Relaxed structures from a DFT study of O at the (10-13)[1-210] symmetric tilt grain boundary in hcp Ru

They can include metastable forms and reference structures, such as a clean host or a free molecule. Learned potentials proposed many of the starting structures, and made any amorphous part.

A periodic cell (ORu132), relaxed in r2SCAN with the first 18 atoms held:
133
Lattice="8.1123 0 0 4.0562 8.2173 0 0 0 26.9493" pbc="T T T"
Ru 2.028 3.546 0
Ru 4.732 3.546 0
Ru 7.436 3.546 0
Ru 4.732 7.315 0
Ru 7.436 7.315 0
Ru 10.14 7.315 0
Ru 2.028 1.068 1.256
Ru 4.732 1.068 1.256
Ru 7.436 1.068 1.256
Ru 3.38 5.482 1.331
Ru 6.084 5.482 1.331
Ru 8.788 5.482 1.331
Ru 3.38 5.482 25.618
Ru 6.084 5.482 25.618
Ru 8.788 5.482 25.618
Ru 2.028 1.068 25.694
Ru 4.732 1.068 25.694
Ru 7.436 1.068 25.694
Ru 3.378 3.078 2.316
Ru 6.083 3.078 2.316
Ru 8.786 3.079 2.316
Ru 4.732 7.534 2.611
Ru 7.436 7.534 2.613
Ru 10.14 7.534 2.612
Ru 4.731 5.092 3.567
Ru 7.435 5.093 3.564
Ru 10.139 5.092 3.564
Ru 2.027 1.337 3.831
Ru 4.732 1.337 3.83
Ru 7.439 1.337 3.831
Ru 6.082 7.093 4.805
Ru 8.787 7.095 4.805
Ru 11.492 7.093 4.804
Ru 3.38 3.33 4.986
Ru 6.085 3.33 4.986
Ru 8.789 3.33 4.994
Ru 0.675 0.877 6.019
Ru 3.38 0.88 6.013
Ru 6.082 0.88 6.013
Ru 4.732 5.324 6.214
Ru 7.438 5.315 6.215
Ru 10.14 5.315 6.215
Ru 2.031 2.877 7.234
Ru 4.732 2.888 7.228
Ru 7.434 2.878 7.233
Ru 6.084 7.313 7.413
Ru 8.789 7.31 7.423
Ru 11.495 7.312 7.413
Ru 3.37 4.863 8.465
Ru 6.094 4.863 8.464
Ru 8.788 4.854 8.456
Ru 0.677 1.107 8.621
Ru 3.394 1.114 8.616
Ru 6.073 1.115 8.616
Ru 4.732 6.845 9.59
Ru 7.427 6.881 9.616
Ru 10.15 6.882 9.616
Ru 2.019 3.103 9.888
Ru 4.733 3.119 9.886
Ru 7.446 3.102 9.889
Ru 2.138 0.622 10.768
Ru 7.327 0.621 10.767
Ru 4.732 0.675 10.835
Ru 3.395 5.141 11.137
Ru 6.072 5.141 11.136
Ru 8.79 5.16 11.093
Ru 3.395 2.76 12.145
Ru 6.068 2.761 12.146
O 0.678 0.924 12.211
Ru 8.787 2.96 12.231
Ru 4.734 7.025 12.23
Ru 7.476 7.123 12.225
Ru 10.102 7.125 12.224
Ru 4.734 0.896 13.46
Ru 4.731 4.689 13.486
Ru 7.427 4.709 13.494
Ru 10.145 4.709 13.495
Ru 2.159 0.887 13.584
Ru 7.31 0.888 13.584
Ru 7.421 7.156 14.748
Ru 10.158 7.156 14.747
Ru 3.395 2.748 14.828
Ru 6.071 2.749 14.827
Ru 4.733 7.154 14.763
Ru 8.79 2.756 14.863
Ru 8.79 5.135 15.841
Ru 3.377 5.154 15.831
Ru 6.09 5.153 15.831
Ru 2.03 0.693 16.118
Ru 4.733 0.693 16.12
Ru 7.434 0.694 16.118
Ru 2.033 3.134 17.077
Ru 4.733 3.126 17.07
Ru 7.433 3.134 17.077
Ru 4.733 6.89 17.334
Ru 7.443 6.885 17.333
Ru 10.134 6.885 17.333
Ru 0.677 1.128 18.326
Ru 3.382 1.127 18.313
Ru 6.084 1.126 18.313
Ru 3.382 4.891 18.498
Ru 6.082 4.891 18.498
Ru 8.788 4.894 18.51
Ru 6.084 7.335 19.523
Ru 8.79 7.332 19.523
Ru 11.495 7.334 19.523
Ru 2.03 2.897 19.722
Ru 4.733 2.899 19.727
Ru 7.435 2.897 19.722
Ru 4.732 5.334 20.735
Ru 7.436 5.333 20.734
Ru 10.141 5.334 20.735
Ru 0.676 0.896 20.934
Ru 3.38 0.896 20.93
Ru 6.083 0.896 20.93
Ru 3.381 3.342 21.962
Ru 6.085 3.341 21.963
Ru 8.789 3.342 21.961
Ru 6.084 7.107 22.141
Ru 8.788 7.107 22.144
Ru 11.491 7.107 22.141
Ru 2.029 1.346 23.119
Ru 4.733 1.348 23.12
Ru 7.436 1.346 23.119
Ru 4.732 5.101 23.383
Ru 7.436 5.1 23.381
Ru 10.14 5.1 23.381
Ru 4.732 7.539 24.335
Ru 7.436 7.539 24.337
Ru 10.141 7.54 24.337
Ru 3.378 3.082 24.634
Ru 6.083 3.082 24.634
Ru 8.787 3.08 24.633

A periodic cell (ORu132), relaxed in r2SCAN with the first 18 atoms held:
133
Lattice="8.1123 0 0 4.0562 8.2173 0 0 0 26.9493" pbc="T T T"
Ru 2.028 3.546 0
Ru 4.732 3.546 0
Ru 7.436 3.546 0
Ru 4.732 7.315 0
Ru 7.436 7.315 0
Ru 10.14 7.315 0
Ru 2.028 1.068 1.256
Ru 4.732 1.068 1.256
Ru 7.436 1.068 1.256
Ru 3.38 5.482 1.331
Ru 6.084 5.482 1.331
Ru 8.788 5.482 1.331
Ru 3.38 5.482 25.618
Ru 6.084 5.482 25.618
Ru 8.788 5.482 25.618
Ru 2.028 1.068 25.694
Ru 4.732 1.068 25.694
Ru 7.436 1.068 25.694
Ru 3.378 3.083 2.312
Ru 6.082 3.082 2.311
Ru 8.786 3.082 2.311
Ru 4.732 7.542 2.611
Ru 7.436 7.541 2.605
Ru 10.14 7.542 2.611
Ru 4.73 5.109 3.554
Ru 7.435 5.104 3.563
Ru 10.141 5.109 3.554
Ru 2.029 1.344 3.827
Ru 4.731 1.345 3.827
Ru 7.436 1.346 3.828
Ru 6.085 7.104 4.805
Ru 8.786 7.105 4.804
Ru 11.491 7.113 4.807
Ru 3.381 3.346 4.975
Ru 6.074 3.342 4.975
Ru 8.8 3.341 4.975
Ru 0.677 0.894 6.015
Ru 3.379 0.901 6.018
Ru 6.081 0.895 6.015
Ru 4.724 5.332 6.201
Ru 7.437 5.338 6.196
Ru 10.149 5.332 6.201
Ru 7.437 2.876 7.136
Ru 2.036 2.891 7.226
Ru 4.724 2.892 7.225
Ru 6.082 7.342 7.434
Ru 8.792 7.342 7.434
Ru 11.493 7.329 7.44
Ru 6.039 4.939 8.402
Ru 8.833 4.938 8.402
Ru 3.38 4.88 8.453
Ru 0.672 1.119 8.635
Ru 6.091 1.119 8.635
Ru 3.382 1.117 8.653
Ru 7.436 3.295 9.569
Ru 4.74 6.876 9.636
Ru 7.436 6.884 9.629
Ru 10.132 6.875 9.636
Ru 2.032 3.139 9.876
Ru 4.73 3.139 9.877
Ru 7.438 0.468 10.914
Ru 2.026 0.677 10.87
Ru 4.736 0.678 10.87
Ru 6.085 5.119 11.131
Ru 8.792 5.119 11.132
O 7.433 2.364 11.208
Ru 3.382 5.103 11.155
Ru 3.379 2.703 12.14
Ru 7.438 7.121 12.229
Ru 5.935 2.732 12.346
Ru 8.935 2.73 12.343
Ru 4.771 7.087 12.261
Ru 10.104 7.087 12.261
Ru 2.046 0.828 13.517
Ru 4.717 0.826 13.518
Ru 7.436 0.847 13.549
Ru 4.71 4.674 13.514
Ru 7.434 4.671 13.519
Ru 10.155 4.672 13.516
Ru 4.737 7.131 14.781
Ru 7.437 7.106 14.773
Ru 10.136 7.13 14.782
Ru 3.38 2.696 14.865
Ru 6.073 2.702 14.881
Ru 8.799 2.702 14.88
Ru 3.382 5.102 15.825
Ru 6.086 5.105 15.845
Ru 8.789 5.105 15.844
Ru 2.034 0.656 16.139
Ru 4.726 0.656 16.139
Ru 7.436 0.658 16.14
Ru 2.033 3.098 17.092
Ru 4.728 3.098 17.092
Ru 7.437 3.103 17.103
Ru 4.73 6.85 17.349
Ru 10.142 6.85 17.349
Ru 7.436 6.85 17.354
Ru 0.676 1.097 18.329
Ru 3.38 1.095 18.33
Ru 6.084 1.097 18.329
Ru 3.379 4.868 18.517
Ru 6.081 4.863 18.514
Ru 8.79 4.863 18.514
Ru 6.085 7.31 19.536
Ru 8.789 7.31 19.535
Ru 11.493 7.309 19.535
Ru 2.028 2.873 19.733
Ru 4.731 2.873 19.733
Ru 7.436 2.871 19.733
Ru 4.732 5.315 20.747
Ru 7.436 5.315 20.745
Ru 10.14 5.315 20.747
Ru 0.675 0.877 20.94
Ru 3.379 0.878 20.943
Ru 6.083 0.877 20.941
Ru 3.381 3.328 21.971
Ru 6.085 3.327 21.97
Ru 8.789 3.327 21.97
Ru 6.083 7.09 22.148
Ru 8.788 7.091 22.148
Ru 11.492 7.092 22.149
Ru 2.028 1.334 23.124
Ru 4.732 1.335 23.124
Ru 7.436 1.333 23.122
Ru 4.732 5.09 23.388
Ru 7.436 5.089 23.387
Ru 10.139 5.09 23.388
Ru 4.732 7.533 24.34
Ru 7.436 7.533 24.34
Ru 10.14 7.532 24.34
Ru 3.378 3.076 24.637
Ru 6.082 3.076 24.637
Ru 8.786 3.076 24.637

A periodic cell (ORu132), relaxed in r2SCAN with the first 18 atoms held:
133
Lattice="8.1123 0 0 4.0562 8.2173 0 0 0 26.9493" pbc="T T T"
Ru 2.028 3.546 0
Ru 4.732 3.546 0
Ru 7.436 3.546 0
Ru 4.732 7.315 0
Ru 7.436 7.315 0
Ru 10.14 7.315 0
Ru 2.028 1.068 1.256
Ru 4.732 1.068 1.256
Ru 7.436 1.068 1.256
Ru 3.38 5.482 1.331
Ru 6.084 5.482 1.331
Ru 8.788 5.482 1.331
Ru 3.38 5.482 25.618
Ru 6.084 5.482 25.618
Ru 8.788 5.482 25.618
Ru 2.028 1.068 25.694
Ru 4.732 1.068 25.694
Ru 7.436 1.068 25.694
Ru 3.378 3.078 2.312
Ru 6.083 3.078 2.312
Ru 8.786 3.078 2.315
Ru 4.732 7.532 2.611
Ru 7.437 7.532 2.61
Ru 10.14 7.533 2.609
Ru 4.732 5.092 3.561
Ru 7.436 5.09 3.563
Ru 10.139 5.09 3.563
Ru 2.027 1.332 3.83
Ru 4.733 1.333 3.827
Ru 7.438 1.333 3.83
Ru 6.084 7.09 4.805
Ru 8.787 7.086 4.805
Ru 11.491 7.09 4.805
Ru 3.382 3.326 4.984
Ru 6.084 3.326 4.984
Ru 8.789 3.321 4.992
Ru 0.676 0.872 6.011
Ru 3.384 0.878 6.007
Ru 6.079 0.878 6.007
Ru 4.732 5.315 6.21
Ru 7.436 5.31 6.21
Ru 10.141 5.31 6.21
Ru 2.037 2.873 7.223
Ru 4.732 2.881 7.223
Ru 7.427 2.874 7.223
Ru 6.087 7.31 7.423
Ru 8.789 7.301 7.422
Ru 11.492 7.31 7.423
Ru 8.787 4.855 8.45
Ru 3.384 4.869 8.459
Ru 6.08 4.87 8.457
Ru 0.677 1.067 8.562
Ru 3.405 1.097 8.608
Ru 6.062 1.097 8.608
Ru 4.732 6.837 9.616
Ru 7.435 6.867 9.621
Ru 10.141 6.868 9.62
Ru 2.08 3.137 9.852
Ru 4.733 3.125 9.896
Ru 7.385 3.136 9.855
Ru 2.155 0.591 10.827
Ru 7.31 0.591 10.828
Ru 4.732 0.676 10.847
O 8.787 1.922 10.886
Ru 3.376 5.133 11.146
Ru 6.091 5.134 11.146
Ru 8.79 5.169 11.119
Ru 3.396 2.759 12.181
Ru 6.065 2.76 12.182
Ru 4.733 7.147 12.224
Ru 7.459 7.14 12.236
Ru 10.12 7.141 12.235
Ru 8.786 2.964 12.483
Ru 2.031 0.902 13.495
Ru 4.733 0.904 13.491
Ru 7.434 0.899 13.495
Ru 4.729 4.694 13.485
Ru 7.392 4.764 13.522
Ru 10.178 4.764 13.523
Ru 4.732 7.167 14.749
Ru 3.39 2.743 14.842
Ru 6.075 2.743 14.843
Ru 7.436 7.175 14.759
Ru 10.141 7.175 14.759
Ru 8.788 2.717 14.931
Ru 3.382 5.15 15.826
Ru 6.085 5.15 15.827
Ru 8.79 5.16 15.848
Ru 2.025 0.698 16.117
Ru 4.733 0.709 16.117
Ru 7.44 0.698 16.117
Ru 2.042 3.133 17.089
Ru 4.732 3.142 17.079
Ru 7.424 3.133 17.089
Ru 4.732 6.891 17.333
Ru 7.439 6.888 17.339
Ru 10.138 6.888 17.34
Ru 0.676 1.132 18.32
Ru 3.38 1.128 18.315
Ru 6.085 1.129 18.315
Ru 3.382 4.901 18.509
Ru 6.08 4.901 18.509
Ru 8.787 4.894 18.505
Ru 6.084 7.338 19.525
Ru 8.789 7.339 19.532
Ru 11.494 7.338 19.525
Ru 2.028 2.9 19.727
Ru 4.732 2.902 19.724
Ru 7.436 2.9 19.727
Ru 4.732 5.338 20.741
Ru 7.435 5.337 20.739
Ru 10.141 5.337 20.739
Ru 0.675 0.901 20.932
Ru 3.38 0.898 20.93
Ru 6.083 0.898 20.931
Ru 3.381 3.343 21.964
Ru 6.085 3.343 21.964
Ru 8.789 3.345 21.966
Ru 6.083 7.109 22.144
Ru 8.787 7.107 22.142
Ru 11.492 7.109 22.144
Ru 2.029 1.347 23.119
Ru 4.732 1.349 23.121
Ru 7.436 1.347 23.12
Ru 4.732 5.103 23.384
Ru 7.436 5.101 23.384
Ru 10.14 5.101 23.384
Ru 4.732 7.541 24.337
Ru 7.436 7.54 24.336
Ru 10.14 7.54 24.337
Ru 3.378 3.082 24.634
Ru 6.082 3.081 24.634
Ru 8.787 3.081 24.634

A periodic cell (ORu132), relaxed in r2SCAN with the first 18 atoms held:
133
Lattice="8.1123 0 0 4.0562 8.2173 0 0 0 26.9493" pbc="T T T"
Ru 2.028 3.546 0
Ru 4.732 3.546 0
Ru 7.436 3.546 0
Ru 4.732 7.315 0
Ru 7.436 7.315 0
Ru 10.14 7.315 0
Ru 2.028 1.068 1.256
Ru 4.732 1.068 1.256
Ru 7.436 1.068 1.256
Ru 3.38 5.482 1.331
Ru 6.084 5.482 1.331
Ru 8.788 5.482 1.331
Ru 3.38 5.482 25.618
Ru 6.084 5.482 25.618
Ru 8.788 5.482 25.618
Ru 2.028 1.068 25.694
Ru 4.732 1.068 25.694
Ru 7.436 1.068 25.694
Ru 3.378 3.079 2.317
Ru 6.082 3.079 2.316
Ru 8.786 3.078 2.318
Ru 4.732 7.535 2.612
Ru 7.437 7.536 2.611
Ru 10.14 7.536 2.611
Ru 4.731 5.095 3.567
Ru 7.436 5.096 3.565
Ru 10.139 5.096 3.565
Ru 2.029 1.339 3.83
Ru 4.733 1.34 3.83
Ru 7.437 1.339 3.83
Ru 6.084 7.099 4.806
Ru 8.787 7.101 4.806
Ru 11.491 7.099 4.805
Ru 3.38 3.334 4.986
Ru 6.086 3.334 4.986
Ru 8.789 3.332 4.987
Ru 0.675 0.885 6.018
Ru 3.381 0.892 6.016
Ru 6.082 0.891 6.016
Ru 4.733 5.326 6.21
Ru 7.438 5.326 6.21
Ru 10.14 5.326 6.21
Ru 2.027 2.887 7.225
Ru 4.733 2.887 7.22
Ru 7.438 2.887 7.224
Ru 6.093 7.323 7.414
Ru 8.79 7.323 7.426
Ru 11.486 7.323 7.413
Ru 3.376 4.876 8.442
Ru 6.088 4.876 8.442
Ru 8.788 4.877 8.453
Ru 0.678 1.115 8.637
Ru 3.38 1.11 8.639
Ru 6.089 1.11 8.64
Ru 4.733 6.874 9.579
Ru 7.443 6.882 9.617
Ru 10.135 6.882 9.617
Ru 2.025 3.114 9.869
Ru 4.733 3.116 9.857
Ru 7.442 3.113 9.869
Ru 2.041 0.686 10.833
Ru 4.733 0.684 10.834
Ru 7.426 0.686 10.833
Ru 3.372 5.133 11.105
Ru 6.097 5.133 11.105
Ru 8.79 5.129 11.139
Ru 3.407 2.781 12.094
Ru 6.056 2.782 12.096
Ru 8.789 2.761 12.135
Ru 4.735 6.993 12.052
Ru 7.444 7.149 12.215
Ru 10.138 7.15 12.215
O 0.676 0.02 13.473
Ru 4.734 0.842 13.475
Ru 2.26 1.074 13.475
Ru 7.207 1.076 13.474
Ru 4.729 4.655 13.475
Ru 7.437 4.687 13.475
Ru 10.136 4.688 13.475
Ru 7.443 7.15 14.735
Ru 10.136 7.15 14.736
Ru 8.789 2.76 14.816
Ru 3.407 2.779 14.856
Ru 6.057 2.781 14.855
Ru 4.735 6.995 14.898
Ru 3.373 5.133 15.843
Ru 6.096 5.133 15.844
Ru 8.79 5.128 15.809
Ru 2.041 0.686 16.117
Ru 4.733 0.684 16.116
Ru 7.425 0.686 16.116
Ru 2.024 3.114 17.08
Ru 4.732 3.115 17.092
Ru 7.442 3.114 17.081
Ru 7.442 6.881 17.332
Ru 10.136 6.881 17.333
Ru 4.733 6.873 17.371
Ru 0.677 1.115 18.313
Ru 3.378 1.11 18.31
Ru 6.088 1.11 18.31
Ru 3.376 4.876 18.507
Ru 6.088 4.876 18.507
Ru 8.788 4.877 18.497
Ru 6.093 7.324 19.535
Ru 8.789 7.324 19.523
Ru 11.486 7.324 19.536
Ru 2.027 2.887 19.725
Ru 4.733 2.886 19.73
Ru 7.438 2.887 19.725
Ru 4.732 5.327 20.74
Ru 7.438 5.327 20.739
Ru 10.139 5.327 20.739
Ru 0.675 0.885 20.933
Ru 3.381 0.891 20.935
Ru 6.082 0.891 20.934
Ru 3.379 3.335 21.962
Ru 6.085 3.335 21.962
Ru 8.789 3.332 21.962
Ru 6.085 7.099 22.144
Ru 8.788 7.101 22.144
Ru 11.491 7.099 22.145
Ru 2.028 1.34 23.12
Ru 4.732 1.341 23.119
Ru 7.436 1.34 23.12
Ru 4.732 5.095 23.383
Ru 7.436 5.096 23.384
Ru 10.139 5.096 23.384
Ru 4.732 7.536 24.338
Ru 7.436 7.537 24.339
Ru 10.14 7.537 24.338
Ru 3.378 3.08 24.633
Ru 6.082 3.08 24.634
Ru 8.786 3.079 24.632

A periodic cell (ORu132), relaxed in r2SCAN with the first 18 atoms held:
133
Lattice="8.1123 0 0 4.0562 8.2173 0 0 0 26.9493" pbc="T T T"
Ru 2.028 3.546 0
Ru 4.732 3.546 0
Ru 7.436 3.546 0
Ru 4.732 7.315 0
Ru 7.436 7.315 0
Ru 10.14 7.315 0
Ru 2.028 1.068 1.256
Ru 4.732 1.068 1.256
Ru 7.436 1.068 1.256
Ru 3.38 5.482 1.331
Ru 6.084 5.482 1.331
Ru 8.788 5.482 1.331
Ru 3.38 5.482 25.618
Ru 6.084 5.482 25.618
Ru 8.788 5.482 25.618
Ru 2.028 1.068 25.694
Ru 4.732 1.068 25.694
Ru 7.436 1.068 25.694
Ru 3.378 3.084 2.311
Ru 6.082 3.082 2.314
Ru 8.787 3.082 2.314
Ru 4.733 7.54 2.61
Ru 7.437 7.54 2.609
Ru 10.14 7.54 2.61
Ru 4.731 5.104 3.562
Ru 7.435 5.104 3.562
Ru 10.14 5.104 3.562
Ru 2.03 1.347 3.827
Ru 4.731 1.347 3.827
Ru 7.437 1.35 3.824
Ru 6.084 7.109 4.801
Ru 8.786 7.11 4.801
Ru 11.491 7.112 4.799
Ru 3.381 3.346 4.979
Ru 6.085 3.346 4.981
Ru 8.788 3.345 4.98
Ru 0.676 0.9 6.006
Ru 3.379 0.905 6.013
Ru 6.082 0.9 6.006
Ru 4.734 5.342 6.207
Ru 7.437 5.339 6.202
Ru 10.14 5.342 6.207
Ru 2.032 2.91 7.212
Ru 4.728 2.91 7.213
Ru 7.436 2.9 7.223
Ru 6.086 7.334 7.415
Ru 8.789 7.334 7.415
Ru 11.493 7.344 7.406
Ru 3.38 4.901 8.444
Ru 6.085 4.892 8.448
Ru 8.787 4.893 8.448
Ru 0.699 1.129 8.603
Ru 3.382 1.141 8.633
Ru 6.064 1.129 8.602
Ru 4.738 6.894 9.611
Ru 7.436 6.91 9.607
Ru 10.135 6.894 9.612
Ru 7.437 3.158 9.847
Ru 2.046 3.145 9.85
Ru 4.716 3.146 9.85
Ru 7.436 0.619 10.678
Ru 2.026 0.709 10.851
Ru 4.735 0.71 10.851
Ru 3.382 5.168 11.127
Ru 6.08 5.204 11.116
Ru 8.797 5.205 11.117
Ru 5.92 2.916 12.103
Ru 8.952 2.916 12.102
O 7.437 1.762 12.225
Ru 3.38 2.718 12.152
Ru 4.739 7.156 12.206
Ru 7.437 7.17 12.203
Ru 10.136 7.156 12.206
Ru 2.05 0.849 13.508
Ru 4.716 0.848 13.508
Ru 4.728 4.703 13.537
Ru 7.434 4.697 13.508
Ru 10.139 4.703 13.539
Ru 7.439 0.656 13.756
Ru 7.437 7.14 14.747
Ru 3.38 2.719 14.829
Ru 6.081 2.709 14.846
Ru 8.793 2.709 14.847
Ru 4.75 7.115 14.79
Ru 10.124 7.116 14.79
Ru 6.102 5.089 15.845
Ru 8.774 5.089 15.844
Ru 3.382 5.1 15.858
Ru 2.036 0.663 16.134
Ru 4.726 0.664 16.135
Ru 7.437 0.643 16.202
Ru 2.027 3.092 17.071
Ru 4.734 3.093 17.07
Ru 7.437 3.092 17.082
Ru 7.437 6.846 17.339
Ru 4.741 6.842 17.359
Ru 10.132 6.841 17.358
Ru 0.691 1.092 18.345
Ru 3.381 1.097 18.327
Ru 6.071 1.092 18.345
Ru 3.38 4.854 18.512
Ru 6.086 4.856 18.514
Ru 8.785 4.855 18.514
Ru 6.087 7.304 19.536
Ru 8.787 7.304 19.536
Ru 11.493 7.306 19.542
Ru 2.03 2.874 19.735
Ru 4.73 2.875 19.735
Ru 7.436 2.865 19.732
Ru 4.733 5.312 20.744
Ru 7.437 5.309 20.747
Ru 10.14 5.312 20.745
Ru 0.677 0.873 20.944
Ru 3.379 0.875 20.941
Ru 6.082 0.873 20.944
Ru 3.381 3.325 21.969
Ru 6.085 3.323 21.969
Ru 8.789 3.323 21.968
Ru 6.085 7.088 22.151
Ru 8.787 7.088 22.151
Ru 11.492 7.087 22.151
Ru 2.029 1.333 23.125
Ru 4.732 1.333 23.124
Ru 7.436 1.333 23.125
Ru 4.731 5.089 23.387
Ru 7.436 5.087 23.386
Ru 10.14 5.089 23.387
Ru 4.732 7.532 24.341
Ru 7.436 7.532 24.342
Ru 10.14 7.532 24.341
Ru 3.378 3.076 24.637
Ru 6.083 3.076 24.637
Ru 8.786 3.076 24.637

A periodic cell (ORu132), relaxed in r2SCAN with the first 18 atoms held:
133
Lattice="8.1123 0 0 4.0562 8.2173 0 0 0 26.9493" pbc="T T T"
Ru 2.028 3.546 0
Ru 4.732 3.546 0
Ru 7.436 3.546 0
Ru 4.732 7.315 0
Ru 7.436 7.315 0
Ru 10.14 7.315 0
Ru 2.028 1.068 1.256
Ru 4.732 1.068 1.256
Ru 7.436 1.068 1.256
Ru 3.38 5.482 1.331
Ru 6.084 5.482 1.331
Ru 8.788 5.482 1.331
Ru 3.38 5.482 25.618
Ru 6.084 5.482 25.618
Ru 8.788 5.482 25.618
Ru 2.028 1.068 25.694
Ru 4.732 1.068 25.694
Ru 7.436 1.068 25.694
Ru 3.378 3.082 2.313
Ru 6.082 3.084 2.305
Ru 8.786 3.082 2.313
Ru 4.736 7.54 2.609
Ru 7.433 7.54 2.609
Ru 10.14 7.542 2.604
Ru 4.734 5.1 3.566
Ru 7.433 5.1 3.566
Ru 10.14 5.104 3.562
Ru 2.029 1.347 3.825
Ru 4.732 1.346 3.831
Ru 7.438 1.346 3.832
Ru 6.083 7.104 4.811
Ru 8.786 7.101 4.792
Ru 11.494 7.101 4.792
Ru 3.379 3.346 4.982
Ru 6.085 3.332 4.987
Ru 8.791 3.346 4.982
Ru 0.686 0.906 6.018
Ru 3.369 0.905 6.018
Ru 6.084 0.903 6.009
Ru 4.734 5.332 6.215
Ru 7.435 5.331 6.215
Ru 10.142 5.332 6.204
Ru 2.028 2.904 7.239
Ru 4.722 2.904 7.234
Ru 7.447 2.904 7.235
Ru 6.085 7.33 7.435
Ru 8.745 7.342 7.357
Ru 11.538 7.342 7.358
Ru 3.388 4.895 8.445
Ru 8.781 4.896 8.445
Ru 6.084 4.879 8.473
Ru 0.681 1.123 8.65
Ru 3.38 1.124 8.649
Ru 6.086 1.197 8.614
Ru 10.14 7.054 9.357
Ru 4.73 6.873 9.612
Ru 7.439 6.873 9.611
Ru 2.03 3.11 9.917
Ru 4.718 3.091 9.891
Ru 7.454 3.092 9.891
Ru 2.029 0.669 10.861
Ru 4.739 0.668 10.857
Ru 7.432 0.669 10.857
O 10.142 6.003 10.923
Ru 6.087 5.161 11.161
Ru 3.558 4.937 11.265
Ru 8.615 4.937 11.265
Ru 3.383 2.635 12.181
Ru 8.786 2.636 12.181
Ru 6.085 2.692 12.168
Ru 4.763 7.139 12.224
Ru 7.41 7.139 12.224
Ru 10.144 7.198 12.413
Ru 2.03 0.828 13.524
Ru 4.746 0.866 13.504
Ru 7.427 0.868 13.504
Ru 4.731 4.627 13.562
Ru 7.433 4.629 13.561
Ru 10.138 4.605 13.555
Ru 6.085 2.712 14.833
Ru 4.733 7.113 14.762
Ru 7.435 7.113 14.763
Ru 10.139 7.124 14.816
Ru 3.376 2.704 14.85
Ru 8.793 2.705 14.851
Ru 3.383 5.104 15.841
Ru 8.789 5.105 15.841
Ru 6.085 5.116 15.855
Ru 2.028 0.652 16.127
Ru 4.729 0.654 16.137
Ru 7.44 0.654 16.137
Ru 2.029 3.099 17.091
Ru 4.733 3.094 17.082
Ru 7.436 3.094 17.082
Ru 4.731 6.856 17.348
Ru 7.437 6.855 17.348
Ru 10.14 6.85 17.376
Ru 0.678 1.095 18.325
Ru 3.378 1.094 18.325
Ru 6.085 1.095 18.327
Ru 3.382 4.859 18.509
Ru 6.083 4.857 18.504
Ru 8.785 4.859 18.509
Ru 6.085 7.309 19.535
Ru 8.785 7.309 19.54
Ru 11.497 7.309 19.54
Ru 2.028 2.871 19.726
Ru 4.733 2.87 19.728
Ru 7.435 2.871 19.728
Ru 4.732 5.314 20.744
Ru 7.435 5.314 20.744
Ru 10.14 5.316 20.745
Ru 0.676 0.878 20.939
Ru 3.378 0.879 20.94
Ru 6.083 0.878 20.94
Ru 3.38 3.327 21.967
Ru 6.085 3.326 21.966
Ru 8.789 3.327 21.966
Ru 6.084 7.09 22.148
Ru 8.787 7.09 22.151
Ru 11.492 7.09 22.15
Ru 2.028 1.334 23.122
Ru 4.732 1.333 23.122
Ru 7.436 1.334 23.122
Ru 4.732 5.089 23.387
Ru 7.435 5.089 23.387
Ru 10.14 5.09 23.386
Ru 4.732 7.532 24.34
Ru 7.436 7.532 24.34
Ru 10.14 7.534 24.34
Ru 3.378 3.076 24.634
Ru 6.082 3.076 24.635
Ru 8.787 3.076 24.635
